Relaxed structures from a DFT study of these cases:
- Hf in place of one Mo atom 1.2 Å below the Si-terminated hexagonal MoSi2(10-11) surface
- Hf in place of one Mo atom 1.7 Å below the Si-terminated hexagonal MoSi2(10-11) surface
- Hf in place of one Mo atom 2.4 Å below the Si-terminated hexagonal MoSi2(10-11) surface
- Hf in place of one Mo atom 4.6 Å below the Si-terminated hexagonal MoSi2(10-11) surface

They can include metastable forms, forms that only their symmetry keeps from distorting, and reference structures, such as a clean host or a free molecule. Many lattices were held, and may come from another functional. Learned potentials proposed many of the starting structures, and made any amorphous part.

A slab (1 Hf, 17 Mo and 40 Si atoms), relaxed in rev-vdW-DF2 with the first 18 atoms held:
58
Lattice="8.0505 0 0 -2.6412 8.8361 0 0 0 23.8" pbc="T T F"
Si 4.406 2.539 5.5
Si 6.859 3.272 5.518
Si 3.085 6.957 5.5
Si 5.538 7.69 5.518
Si 1.932 0.578 6.096
Si 0.611 4.996 6.096
Mo 4.406 0.114 6.648
Si 6.879 0.835 6.639
Mo 3.085 4.532 6.648
Si 5.559 5.253 6.639
Mo 0.622 2.592 7.217
Mo -0.699 7.01 7.217
Si 3.085 2.107 7.795
Mo 5.548 2.862 7.786
Si 1.764 6.525 7.795
Mo 4.228 7.28 7.786
Si 0.632 0.189 8.338
Si -0.689 4.607 8.338
Si 5.503 0.48 8.896
Si 1.744 4.173 8.874
Si 4.178 4.896 8.893
Si 0.429 8.592 8.87
Si 7.313 2.184 9.503
Si 5.989 6.601 9.496
Si 2.886 6.862 10.047
Mo 1.728 1.72 10.069
Si 4.202 2.441 10.053
Mo 0.407 6.136 10.067
Mo 5.979 4.209 10.614
Mo 4.665 8.628 10.612
Mo 4.187 0.051 11.193
Si 0.397 3.705 11.226
Mo 2.862 4.463 11.19
Si -0.918 8.126 11.202
Si 5.968 1.786 11.738
Si 4.654 6.194 11.745
Si -0.962 5.767 12.312
Si 0.354 1.333 12.356
Si 2.789 2.122 12.4
Si 1.506 6.495 12.377
Si 4.616 3.826 13.013
Si 3.267 8.225 12.99
Mo 7.064 3.295 13.406
Mo -2.299 7.754 13.372
Si 0.162 8.446 13.511
Si 1.502 4.056 13.553
Mo 4.56 1.377 14.074
Mo 3.355 5.809 14.054
Mo 0.116 6.062 14.521
Si 6.929 0.88 14.73
Hf 1.417 1.596 14.839
Si 5.798 5.374 14.781
Si 3.309 3.464 15.212
Si 1.915 7.78 15.184
Si 5.845 2.961 15.747
Si 4.54 7.475 15.746
Si 0.134 3.827 15.784
Si -1.161 7.826 15.843

A slab (1 Hf, 17 Mo and 40 Si atoms), relaxed in rev-vdW-DF2 with the first 18 atoms held:
58
Lattice="8.0505 0 0 -2.6412 8.8361 0 0 0 23.8" pbc="T T F"
Si 4.406 2.539 5.5
Si 6.859 3.272 5.518
Si 3.085 6.957 5.5
Si 5.538 7.69 5.518
Si 1.932 0.578 6.096
Si 0.611 4.996 6.096
Mo 4.406 0.114 6.648
Si 6.879 0.835 6.639
Mo 3.085 4.532 6.648
Si 5.559 5.253 6.639
Mo 0.622 2.592 7.217
Mo -0.699 7.01 7.217
Si 3.085 2.107 7.795
Mo 5.548 2.862 7.786
Si 1.764 6.525 7.795
Mo 4.228 7.28 7.786
Si 0.632 0.189 8.338
Si -0.689 4.607 8.338
Si 5.499 0.477 8.892
Si 1.752 4.17 8.883
Si 4.179 4.9 8.897
Si 0.426 8.595 8.867
Si 7.311 2.181 9.497
Si 5.987 6.596 9.5
Si 4.208 2.445 10.048
Si 2.884 6.862 10.049
Mo 1.735 1.725 10.072
Mo 0.411 6.133 10.07
Mo 5.98 4.205 10.607
Mo 4.663 8.624 10.614
Mo 4.173 0.045 11.177
Si 0.402 3.708 11.212
Mo 2.871 4.491 11.226
Si -0.924 8.118 11.204
Si 5.959 1.773 11.732
Si 4.663 6.198 11.745
Si 0.343 1.343 12.321
Si -0.967 5.758 12.326
Si 2.802 2.105 12.384
Si 1.506 6.508 12.381
Si 3.271 8.226 13.024
Si 4.595 3.819 13.077
Mo 7.057 3.3 13.372
Mo -2.307 7.721 13.399
Si 1.451 4.04 13.549
Si 0.149 8.487 13.479
Mo 4.627 1.363 14.025
Hf 3.293 5.812 14.363
Mo 1.41 1.637 14.537
Mo 0.129 6.076 14.537
Si 7.071 0.873 14.774
Si 5.856 5.394 14.814
Si 1.804 7.929 15.212
Si 3.249 3.209 15.256
Si 5.815 2.939 15.732
Si 0.121 3.651 15.73
Si -1.078 8.099 15.73
Si 4.678 7.571 15.907

A slab (1 Hf, 17 Mo and 40 Si atoms), relaxed in rev-vdW-DF2 with the first 18 atoms held:
58
Lattice="8.0505 0 0 -2.6412 8.8361 0 0 0 23.8" pbc="T T F"
Si 4.406 2.539 5.5
Si 6.859 3.272 5.518
Si 3.085 6.957 5.5
Si 5.538 7.69 5.518
Si 1.932 0.578 6.096
Si 0.611 4.996 6.096
Mo 4.406 0.114 6.648
Si 6.879 0.835 6.639
Mo 3.085 4.532 6.648
Si 5.559 5.253 6.639
Mo 0.622 2.592 7.217
Mo -0.699 7.01 7.217
Si 3.085 2.107 7.795
Mo 5.548 2.862 7.786
Si 1.764 6.525 7.795
Mo 4.228 7.28 7.786
Si 0.632 0.189 8.338
Si -0.689 4.607 8.338
Si 5.5 0.478 8.892
Si 1.745 4.174 8.874
Si 4.19 4.891 8.89
Si 0.428 8.592 8.87
Si 7.3 2.178 9.502
Si 5.987 6.605 9.507
Si 2.887 6.86 10.042
Mo 1.727 1.719 10.072
Si 4.212 2.442 10.052
Mo 0.409 6.137 10.07
Mo 4.652 8.617 10.605
Mo 5.987 4.215 10.656
Mo 4.193 0.042 11.177
Si 0.381 3.694 11.213
Mo 2.877 4.473 11.181
Si -0.922 8.139 11.206
Si 5.971 1.782 11.777
Si 4.642 6.206 11.755
Si 0.34 1.316 12.334
Si -0.969 5.814 12.317
Si 2.803 2.086 12.366
Si 1.513 6.55 12.383
Si 4.582 3.841 13.01
Si 3.312 8.276 13.044
Si 1.566 4.085 13.385
Mo -2.299 7.738 13.383
Si 0.138 8.481 13.511
Hf -0.94 3.293 13.647
Mo 4.568 1.363 14.009
Mo 3.316 5.83 14.113
Mo 1.4 1.66 14.544
Mo 0.135 6.071 14.526
Si 5.76 5.341 14.837
Si 6.979 0.963 15.097
Si 3.332 3.307 15.218
Si 1.902 7.828 15.157
Si -1.156 8.025 15.737
Si 0.982 3.968 15.755
Si 4.556 7.505 15.771
Si 5.579 2.886 16.004

A slab (1 Hf, 17 Mo and 40 Si atoms), relaxed in rev-vdW-DF2 with the first 18 atoms held:
58
Lattice="8.0505 0 0 -2.6412 8.8361 0 0 0 23.8" pbc="T T F"
Si 4.406 2.539 5.5
Si 6.859 3.272 5.518
Si 3.085 6.957 5.5
Si 5.538 7.69 5.518
Si 1.932 0.578 6.096
Si 0.611 4.996 6.096
Mo 4.406 0.114 6.648
Si 6.879 0.835 6.639
Mo 3.085 4.532 6.648
Si 5.559 5.253 6.639
Mo 0.622 2.592 7.217
Mo -0.699 7.01 7.217
Si 3.085 2.107 7.795
Mo 5.548 2.862 7.786
Si 1.764 6.525 7.795
Mo 4.228 7.28 7.786
Si 0.632 0.189 8.338
Si -0.689 4.607 8.338
Si 1.738 4.165 8.845
Si 5.499 0.462 8.899
Si 4.164 4.91 8.883
Si 0.424 8.597 8.874
Si 7.301 2.17 9.508
Si 5.989 6.603 9.509
Si 4.226 2.386 10.036
Si 2.891 6.878 10.047
Mo 1.741 1.734 10.093
Mo 0.404 6.113 10.115
Mo 5.93 4.193 10.634
Mo 4.668 8.642 10.623
Mo 4.153 0.027 11.208
Hf 2.828 4.443 11.229
Si 0.313 3.679 11.251
Si -0.937 8.103 11.253
Si 5.939 1.752 11.774
Si 4.639 6.225 11.758
Si 0.326 1.332 12.368
Si -1.008 5.739 12.372
Si 1.431 6.537 12.446
Si 2.788 2.047 12.461
Si 4.585 3.773 13.094
Si 3.25 8.222 13.06
Mo 7.005 3.281 13.426
Mo 5.705 7.718 13.416
Si 1.428 4.016 13.585
Si 0.125 8.455 13.591
Mo 4.594 1.326 14.144
Mo 3.263 5.759 14.086
Mo 1.39 1.613 14.605
Mo 0.078 6.041 14.595
Si 7.055 0.898 14.83
Si 5.727 5.327 14.832
Si 3.207 3.318 15.228
Si 1.897 7.747 15.222
Si 5.8 3.035 15.805
Si 0.111 3.605 15.787
Si 4.468 7.431 15.779
Si -1.224 7.997 15.798
